Relaxed surfaces of La3Sc5O12 (Ia-3d)

Miller indices refer to the conventional cell with roughly a = 13.2 Å. A slab's termination, or an adsorbate's site, needn't be the most stable one. Unless it was free, the lattice is the bulk crystal's, which may come from another functional.

A (100) slab (24 La, 96 O and 40 Sc atoms), relaxed in r2SCAN with the first 68 atoms held:
160
Lattice="13.1591 0 0 0 13.1591 0 0 0 28.7991" pbc="T T F"
O 9.515 1.313 12.043
O 3.644 5.267 12.043
O 10.223 7.892 12.043
O 2.936 11.846 12.043
O 5.267 2.578 12.401
O 7.892 4.002 12.401
O 1.313 9.157 12.401
O 11.846 10.581 12.401
Sc 1.645 0 12.755
La 4.935 0 12.755
Sc 8.224 0 12.755
La 11.514 0 12.755
Sc 3.29 3.29 12.755
Sc 9.869 3.29 12.755
La 1.645 6.58 12.755
Sc 4.935 6.58 12.755
La 8.224 6.58 12.755
Sc 11.514 6.58 12.755
Sc 3.29 9.869 12.755
Sc 9.869 9.869 12.755
O 11.846 2.578 13.109
O 1.313 4.002 13.109
O 7.892 9.157 13.109
O 5.267 10.581 13.109
O 2.936 1.313 13.467
O 10.223 5.267 13.467
O 3.644 7.892 13.467
O 9.515 11.846 13.467
O 6.934 0.712 14.067
O 6.225 5.867 14.067
O 12.805 7.292 14.067
O 0.354 12.447 14.067
Sc 0 3.29 14.4
La 6.58 3.29 14.4
La 0 9.869 14.4
Sc 6.58 9.869 14.4
O 9.157 2.936 14.732
O 4.002 3.644 14.732
O 10.581 9.515 14.732
O 2.578 10.223 14.732
O 11.182 0.354 15.332
O 1.977 6.225 15.332
O 8.557 6.934 15.332
O 4.602 12.805 15.332
O 0.712 1.977 15.69
O 12.447 4.602 15.69
O 5.867 8.557 15.69
O 7.292 11.182 15.69
Sc 0 0 16.044
Sc 6.58 0 16.044
La 3.29 1.645 16.044
Sc 9.869 1.645 16.044
Sc 3.29 4.935 16.044
La 9.869 4.935 16.044
Sc 0 6.58 16.044
Sc 6.58 6.58 16.044
La 3.29 8.224 16.044
Sc 9.869 8.224 16.044
Sc 3.29 11.514 16.044
La 9.869 11.514 16.044
O 5.867 1.977 16.399
O 7.292 4.602 16.399
O 0.712 8.557 16.399
O 12.447 11.182 16.399
O 8.557 0.354 16.757
O 4.602 6.225 16.757
O 11.182 6.934 16.757
O 1.977 12.805 16.757
O 2.169 3.093 7.895
Sc 0 3.29 7.87
O 10.99 3.487 7.895
La 0 9.869 7.937
O 2.308 9.591 8.249
O 10.851 10.148 8.249
O 4.598 6.913 8.846
O 8.561 12.826 8.846
O 1.881 0.082 8.856
O 11.279 6.498 8.856
Sc 2.894 1.722 9.149
O 12.805 1.918 9.147
O 0.354 4.662 9.147
Sc 10.265 4.857 9.149
O 7.449 8.391 9.281
O 5.71 11.347 9.281
Sc 3.254 8.236 9.38
Sc 9.905 11.503 9.38
Sc 6.607 0.018 9.545
La 9.782 1.668 9.518
La 3.378 4.912 9.518
Sc 6.552 6.561 9.545
La 9.725 8.198 9.472
La 3.434 11.54 9.472
O 4.591 0.675 9.633
O 8.568 5.904 9.633
Sc 0.032 0.053 9.684
Sc 13.127 6.527 9.684
O 12.776 8.557 9.715
O 0.383 11.181 9.715
O 7.476 1.947 9.869
O 5.684 4.633 9.869
O 2.001 6.834 10.09
O 11.158 12.904 10.09
O 2.556 2.899 10.775
O 10.603 3.68 10.775
O 3.953 9.465 10.771
O 9.207 10.274 10.771
La 6.58 9.869 10.868
Sc 6.58 3.29 10.988
La 0 3.29 11.14
Sc 0 9.869 11.127
O 0.314 0.716 11.517
O 12.845 5.864 11.517
O 6.297 7.19 11.463
O 6.862 12.549 11.463
O 10.459 3.013 17.332
O 2.7 3.567 17.332
O 9.026 9.54 17.336
O 4.133 10.199 17.336
La 6.58 9.869 17.629
Sc 6.58 3.29 17.676
Sc 0 9.869 17.845
La 0 3.29 17.864
O 12.697 0.696 17.958
O 0.463 5.883 17.958
O 6.987 7.142 17.983
O 6.172 12.597 17.983
O 3.015 7.863 18.73
O 10.144 11.876 18.73
O 11.505 9.167 18.804
O 1.654 10.572 18.804
O 3.721 1.111 19.074
O 7.899 2.846 19.094
O 5.261 3.734 19.094
O 9.438 5.469 19.074
La 8.243 0.216 19.194
La 4.916 6.363 19.194
Sc 3.468 9.802 19.206
Sc 9.691 9.936 19.206
Sc 3.125 3.162 19.252
Sc 10.034 3.418 19.252
La 11.662 6.6 19.271
La 1.498 13.139 19.271
Sc 11.489 0.098 19.427
Sc 1.671 6.481 19.427
O 1.366 2.389 19.488
O 11.793 4.19 19.488
Sc 8.046 6.748 19.614
Sc 5.113 12.991 19.614
O 5.491 8.745 19.671
O 7.668 10.994 19.671
O 10.121 1.479 19.948
O 3.038 5.1 19.948
O 8.457 8.603 20.341
O 4.702 11.135 20.341
O 0.251 7.09 20.493
O 12.908 12.649 20.493
O 6.415 0.949 20.634
O 6.745 5.63 20.634
Sc 6.58 9.869 20.743
La 6.58 3.29 20.862

A (110) slab (24 La, 96 O and 40 Sc atoms), relaxed in r2SCAN:
160
Lattice="11.3961 0 0 -3.7987 10.7444 0 0 0 34.2498" pbc="T T F"
O -0.904 6.949 7.94
Sc 9.402 5.469 8.037
Sc 7.653 10.509 8.016
O 1.538 3.972 8.331
O 7.429 5.605 8.385
O 7.473 8.677 8.354
O 1.754 0.085 8.804
O 8.428 2.261 8.921
Sc 6.105 7.379 8.892
O 4.5 8.637 8.927
La 2.857 2.405 8.966
O 5.056 3.416 9.138
Sc 6.986 3.641 9.087
La -0.504 8.947 9.073
O 4.542 0.107 9.446
O 10.632 0.633 9.484
O -1.46 4.681 9.717
Sc 10.208 2.638 10.067
O 3.339 6.003 10.059
La 0.981 5.279 10.166
Sc 3.098 7.886 10.186
La 8.421 0.059 10.27
O 1.07 7.838 10.472
O 0.722 2.894 10.714
O 6.214 6.985 10.775
O 7.118 4.108 10.987
O -1.79 8.68 11.042
Sc -3.05 10.294 10.981
Sc 4.739 0.79 11.228
O 3.507 2.372 11.303
La 4.723 4.576 11.326
La 8.417 6.157 11.392
O 6.666 1.034 11.689
O 9.335 1.933 11.678
O 3.851 8.929 11.704
O 6.581 9.819 11.734
O -0.66 6.141 12.186
O 2.272 4.7 12.321
Sc -0.005 8.135 12.417
Sc 1.758 2.679 12.473
Sc 5.64 8.102 12.51
O 1.26 0.595 12.562
Sc 7.607 2.747 12.551
O 0.529 10.169 12.642
O 4.745 6.292 13.212
O 8.512 4.55 13.28
O 7.413 7.275 13.35
O 5.808 3.477 13.429
La 10.427 0.663 13.641
Sc -0.951 4.761 13.599
Sc 2.814 6.07 13.609
O 1.679 7.706 13.585
La 2.786 10.121 13.641
O 0.055 3.049 13.697
O 8.085 1.455 14.147
O 5.151 9.322 14.158
O -0.991 8.336 14.272
O 2.761 2.416 14.378
La 2.807 0.01 14.758
Sc 4.668 2.701 14.834
La 6.583 5.397 14.83
Sc 8.512 8.083 14.779
O 5.112 0.82 15.219
O -3.296 9.955 15.23
O -0.59 5.341 15.45
O 2.431 5.502 15.466
La 0.907 7.404 15.938
O 10.42 1.531 16.01
Sc 8.515 2.037 15.977
La 0.885 3.366 15.962
Sc 4.694 8.755 15.986
O 2.775 9.221 15.955
O 8.108 6.798 16.223
O 5.087 4.008 16.258
O 8.097 3.931 16.38
O 5.109 6.865 16.386
O 0.083 9.572 16.831
O 1.707 1.188 16.885
Sc 5.653 0.014 17.115
Sc 11.351 0.014 17.135
Sc 3.746 5.404 17.138
Sc 9.444 5.404 17.112
O 7.405 1.188 17.365
O 5.781 9.572 17.419
O 2.399 3.931 17.87
O -0.589 6.865 17.864
O -0.611 4.008 17.992
O 2.41 6.798 18.027
O 4.721 1.531 18.24
Sc 2.817 2.037 18.272
La 6.583 3.366 18.287
La 6.605 7.404 18.311
Sc -1.004 8.755 18.263
O -2.923 9.221 18.295
O 5.108 5.341 18.8
O 8.129 5.502 18.784
O 10.81 0.82 19.031
O 2.403 9.955 19.02
Sc 10.367 2.701 19.416
La 0.885 5.397 19.42
La 8.505 0.01 19.492
Sc 2.814 8.083 19.471
O 8.459 2.416 19.871
O 4.707 8.336 19.977
O 2.386 1.455 20.103
O -0.547 9.322 20.091
La 4.729 0.663 20.609
O 5.753 3.049 20.553
Sc 8.512 6.07 20.641
La -2.913 10.121 20.609
Sc 4.748 4.761 20.651
O 7.377 7.706 20.665
O 0.11 3.477 20.821
O 1.715 7.275 20.9
O 2.814 4.55 20.97
O -0.953 6.292 21.037
O 6.227 10.169 21.608
O 6.958 0.595 21.687
Sc 1.909 2.747 21.698
Sc -0.058 8.102 21.739
Sc 7.456 2.679 21.777
Sc 5.693 8.135 21.833
O 7.97 4.7 21.929
O 5.038 6.141 22.064
O -1.847 8.929 22.546
O 0.883 9.819 22.516
O 0.968 1.034 22.561
O 3.637 1.933 22.572
O 9.205 2.372 22.946
La -0.975 4.576 22.924
La 2.719 6.157 22.858
Sc 10.437 0.79 23.022
O 3.908 8.68 23.208
O 1.419 4.108 23.262
Sc 2.648 10.294 23.269
O 6.42 2.894 23.535
O 0.516 6.985 23.475
O 6.768 7.838 23.778
La 2.723 0.059 23.98
La 6.679 5.279 24.084
Sc -2.6 7.886 24.064
Sc 4.51 2.638 24.183
O 9.037 6.003 24.191
O 4.238 4.681 24.533
O 10.24 0.107 24.804
O 4.934 0.633 24.765
O -0.642 3.416 25.112
Sc 1.288 3.641 25.162
La 5.194 8.947 25.177
O 2.73 2.261 25.329
La 8.555 2.405 25.284
O -1.198 8.637 25.323
O 7.452 0.085 25.446
Sc 0.407 7.379 25.358
O 7.236 3.972 25.919
O 1.731 5.605 25.865
O 1.775 8.677 25.896
Sc 3.704 5.469 26.213
Sc 1.955 10.509 26.234
O 4.794 6.949 26.31

A (100) slab (24 La, 96 O and 40 Sc atoms), relaxed in r2SCAN with the first 64 atoms held:
160
Lattice="13.1591 0 0 0 13.1591 0 0 0 28.1986" pbc="T T F"
O 0.354 0.712 11.774
O 12.805 5.867 11.774
O 6.225 7.292 11.774
O 6.934 12.447 11.774
O 9.515 1.313 12.375
O 3.644 5.267 12.375
O 10.223 7.892 12.375
O 2.936 11.846 12.375
O 5.267 2.578 12.733
O 7.892 4.002 12.733
O 1.313 9.157 12.733
O 11.846 10.581 12.733
Sc 1.645 0 13.087
La 4.935 0 13.087
Sc 8.224 0 13.087
La 11.514 0 13.087
Sc 3.29 3.29 13.087
Sc 9.869 3.29 13.087
La 1.645 6.58 13.087
Sc 4.935 6.58 13.087
La 8.224 6.58 13.087
Sc 11.514 6.58 13.087
Sc 3.29 9.869 13.087
Sc 9.869 9.869 13.087
O 11.846 2.578 13.441
O 1.313 4.002 13.441
O 7.892 9.157 13.441
O 5.267 10.581 13.441
O 2.936 1.313 13.799
O 10.223 5.267 13.799
O 3.644 7.892 13.799
O 9.515 11.846 13.799
O 6.934 0.712 14.4
O 6.225 5.867 14.4
O 12.805 7.292 14.4
O 0.354 12.447 14.4
Sc 0 3.29 14.732
La 6.58 3.29 14.732
La 0 9.869 14.732
Sc 6.58 9.869 14.732
O 9.157 2.936 15.064
O 4.002 3.644 15.064
O 10.581 9.515 15.064
O 2.578 10.223 15.064
O 11.182 0.354 15.665
O 1.977 6.225 15.665
O 8.557 6.934 15.665
O 4.602 12.805 15.665
O 0.712 1.977 16.023
O 12.447 4.602 16.023
O 5.867 8.557 16.023
O 7.292 11.182 16.023
Sc 0 0 16.377
Sc 6.58 0 16.377
La 3.29 1.645 16.377
Sc 9.869 1.645 16.377
Sc 3.29 4.935 16.377
La 9.869 4.935 16.377
Sc 0 6.58 16.377
Sc 6.58 6.58 16.377
La 3.29 8.224 16.377
Sc 9.869 8.224 16.377
Sc 3.29 11.514 16.377
La 9.869 11.514 16.377
O 6.038 0.959 8.05
O 0.542 7.539 8.05
La 6.284 3.116 8.141
La 0.296 9.696 8.141
O 10.079 3.322 8.329
O 9.66 9.902 8.329
Sc 11.979 3.854 8.483
O 7.656 5.181 8.531
Sc 7.76 10.434 8.483
O 12.083 11.761 8.531
O 4 3.155 8.582
O 2.58 9.735 8.582
O 11.194 5.753 9.102
O 8.545 12.333 9.102
O 1.946 0.321 9.222
O 4.634 6.901 9.222
O 12.317 2.078 9.428
O 0.536 4.569 9.363
O 7.421 8.658 9.428
O 6.043 11.149 9.363
Sc 9.423 4.857 9.549
Sc 10.315 11.437 9.549
Sc 3.317 1.653 9.698
Sc 0.016 6.576 9.672
Sc 3.262 8.232 9.698
Sc 6.563 13.156 9.672
Sc 6.648 6.479 9.758
Sc 13.091 13.058 9.758
La 9.863 1.58 9.922
La 3.36 4.973 9.888
La 9.876 8.16 9.922
La 3.219 11.553 9.888
O 7.412 2.05 10.092
O 12.326 8.629 10.092
O 5.749 4.595 10.312
O 0.831 11.174 10.312
O 4.596 0.384 10.593
O 1.984 6.964 10.593
O 8.571 6.315 10.748
O 11.167 12.895 10.748
O 2.601 2.895 11.149
O 10.271 3.646 11.091
O 3.978 9.475 11.149
O 9.468 10.226 11.091
La 0.113 3.222 11.325
La 6.466 9.801 11.325
Sc 6.607 3.266 11.415
Sc 13.132 9.846 11.415
O 5.911 1.961 16.909
O 7.239 4.617 16.909
O 0.669 8.541 16.909
O 12.499 11.196 16.909
O 8.625 0.294 17.178
O 4.53 6.287 17.177
O 11.113 6.874 17.178
O 2.05 12.866 17.177
O 10.602 2.906 17.707
O 2.558 3.673 17.704
O 9.137 9.485 17.707
O 4.021 10.252 17.704
La 13.157 3.29 18.221
La 6.582 9.869 18.221
Sc 6.577 3.289 18.252
Sc 0.002 9.868 18.252
O 12.861 0.688 18.443
O 0.301 5.891 18.441
O 6.878 7.268 18.443
O 6.278 12.471 18.441
O 3.875 1.4 19.06
O 9.281 5.18 19.063
O 2.704 7.98 19.06
O 10.457 11.76 19.063
O 7.944 2.377 19.437
O 5.211 4.201 19.437
O 11.795 8.957 19.437
O 1.368 10.781 19.437
La 1.863 0.076 19.468
Sc 9.947 3.173 19.545
Sc 3.21 3.408 19.544
La 11.296 6.504 19.467
La 4.716 6.656 19.468
Sc 9.791 9.752 19.545
Sc 3.37 9.988 19.544
La 8.443 13.084 19.467
Sc 5.08 0.067 19.706
Sc 8.079 6.516 19.708
Sc 1.499 6.647 19.706
Sc 11.659 13.095 19.708
O 1.525 2.387 19.942
O 11.634 4.193 19.942
O 5.054 8.966 19.942
O 8.105 10.772 19.942
O 10.387 1.216 20.255
O 2.77 5.366 20.254
O 9.352 7.795 20.255
O 3.809 11.946 20.254

A (211) slab (24 La, 96 O and 40 Sc atoms), relaxed in r2SCAN with the first 58 atoms held:
160
Lattice="11.3961 0 0 0 18.6098 0 0 0 26.3844" pbc="T T F"
O 5.147 12.309 11.724
O 10.845 15.606 11.724
La 0.95 2.326 11.805
Sc 3.799 4.652 11.805
Sc 9.497 4.652 11.805
La 6.648 6.979 11.805
La 0.95 11.631 11.805
Sc 3.799 13.957 11.805
Sc 9.497 13.957 11.805
La 6.648 16.284 11.805
O 8.149 12.309 11.886
O 2.451 15.606 11.886
O 10.87 0.253 12.442
O 5.172 9.052 12.442
La 8.547 1.163 12.477
La 2.849 8.142 12.477
Sc 8.547 10.468 12.477
Sc 2.849 17.447 12.477
O 3.273 2.751 12.611
O 8.971 6.554 12.611
O 10.461 10.059 12.731
O 4.763 17.856 12.731
O 11.254 4.399 12.984
O 5.556 4.906 12.984
O 6.224 1.648 13.247
O 0.526 7.656 13.247
O 2.451 13.063 13.192
O 8.149 14.852 13.192
O 8.562 3.505 13.338
O 2.864 5.8 13.338
O 10.845 13.203 13.273
O 5.147 14.711 13.273
O 1.757 10.199 13.683
O 7.455 17.715 13.683
Sc 6.648 3.489 13.82
Sc 0.95 5.816 13.82
La 6.648 12.794 13.82
La 0.95 15.12 13.82
O 7.455 10.453 14.121
O 1.757 17.462 14.121
O 0.935 1.902 14.264
O 6.633 7.403 14.264
Sc 0 0 14.491
Sc 5.698 0 14.491
Sc 2.849 2.326 14.491
Sc 8.547 6.979 14.491
Sc 0 9.305 14.491
Sc 5.698 9.305 14.491
Sc 2.849 11.631 14.491
Sc 8.547 16.284 14.491
O 4.763 11.206 14.719
O 10.461 16.708 14.719
O 9.639 1.148 14.862
O 3.941 8.157 14.862
La 10.446 3.489 15.163
La 4.748 5.816 15.163
Sc 10.446 12.794 15.163
Sc 4.748 15.12 15.163
O 5.976 4.594 8.256
O 1.371 11.19 8.29
O 7.037 16.667 8.288
O 2.852 5.781 8.438
La 3.834 3.656 8.48
La 8.252 5.954 8.481
O 4.775 12.717 8.493
O 10.516 15.266 8.534
O 9.213 0.55 8.622
O 8.75 3.66 8.577
O 3.589 8.721 8.683
O 8.745 11.055 8.826
O 3.041 16.905 8.831
O 9.258 7.931 8.926
O 3.649 1.439 8.977
Sc 4.447 7.057 9.04
Sc 10.676 11.453 9.031
Sc 3.074 12.051 9.003
Sc 8.781 15.881 9.004
Sc 4.96 16.437 9.028
Sc 10.06 2.197 9.144
Sc 1.834 9.372 9.245
Sc 7.492 18.52 9.231
Sc 2.051 0.18 9.307
O 6.495 7.494 9.261
Sc 7.775 9.294 9.304
O 0.66 1.781 9.414
La 6.727 12.734 9.632
La 1.128 15.297 9.587
Sc 6.958 3.531 9.686
Sc 1.311 5.781 9.777
O 6.198 10.474 9.765
O 0.552 17.49 9.807
O 11.391 9.985 10.143
O 5.681 17.858 10.17
O 10.718 5.659 10.314
O 7.136 1.604 10.398
O 2.424 13.281 10.361
O 8.132 14.63 10.357
O 4.981 3.553 10.503
O 1.468 7.666 10.47
O 10.783 12.788 10.472
O 5.104 15.051 10.454
O 8.562 17.432 10.65
O 2.131 4.299 10.705
O 7.737 5.085 10.714
O 2.863 10.469 10.663
O 4.259 6.621 11.026
La 10.446 7.989 11.037
La 4.768 1.243 11.134
O 9.897 2.663 11.136
Sc 4.859 10.461 11.093
Sc 10.564 17.452 11.09
O 2.441 0.358 11.308
O 8.13 8.964 11.291
O 3.956 0.879 15.252
O 9.683 8.401 15.301
O 8.547 12.751 15.645
O 2.851 15.159 15.646
O 6.184 3.848 15.695
O 0.569 5.42 15.771
O 3.327 3.749 15.868
O 9.094 5.672 15.939
O 10.879 10.981 15.898
O 5.191 16.921 15.895
O 5.732 13.636 16.052
O 0.038 14.263 16.061
O 6.625 0.689 16.355
O 0.873 8.556 16.389
La 8.44 10.44 16.383
O 2.56 12.265 16.361
O 8.261 15.652 16.368
La 2.776 17.534 16.361
Sc 8.57 1.097 16.548
Sc 2.844 8.24 16.54
O 0.495 0.012 16.6
O 6.183 9.375 16.582
O 8.95 2.992 16.916
Sc 2.003 4.713 16.929
La 10.473 7.131 17.036
Sc 7.436 4.385 17.145
O 3.087 6.375 17.125
La 4.896 11.452 17.12
La 10.599 16.507 17.121
La 4.947 2.208 17.189
O 6.433 6.229 17.164
Sc 7.399 13.766 17.169
Sc 1.71 14.199 17.168
O 0.915 3.233 17.687
O 3.245 9.8 17.719
La 1.162 10.976 17.718
La 6.867 16.995 17.712
O 8.968 18.124 17.73
Sc 6.748 7.943 17.809
O 7.078 11.836 17.763
O 1.369 16.102 17.755
Sc 1.127 1.347 17.923
O 8.628 8.358 17.943
O 2.942 0.851 17.986
O 6.361 3.36 18.373
O 1.175 12.914 18.581
O 6.822 15.023 18.56
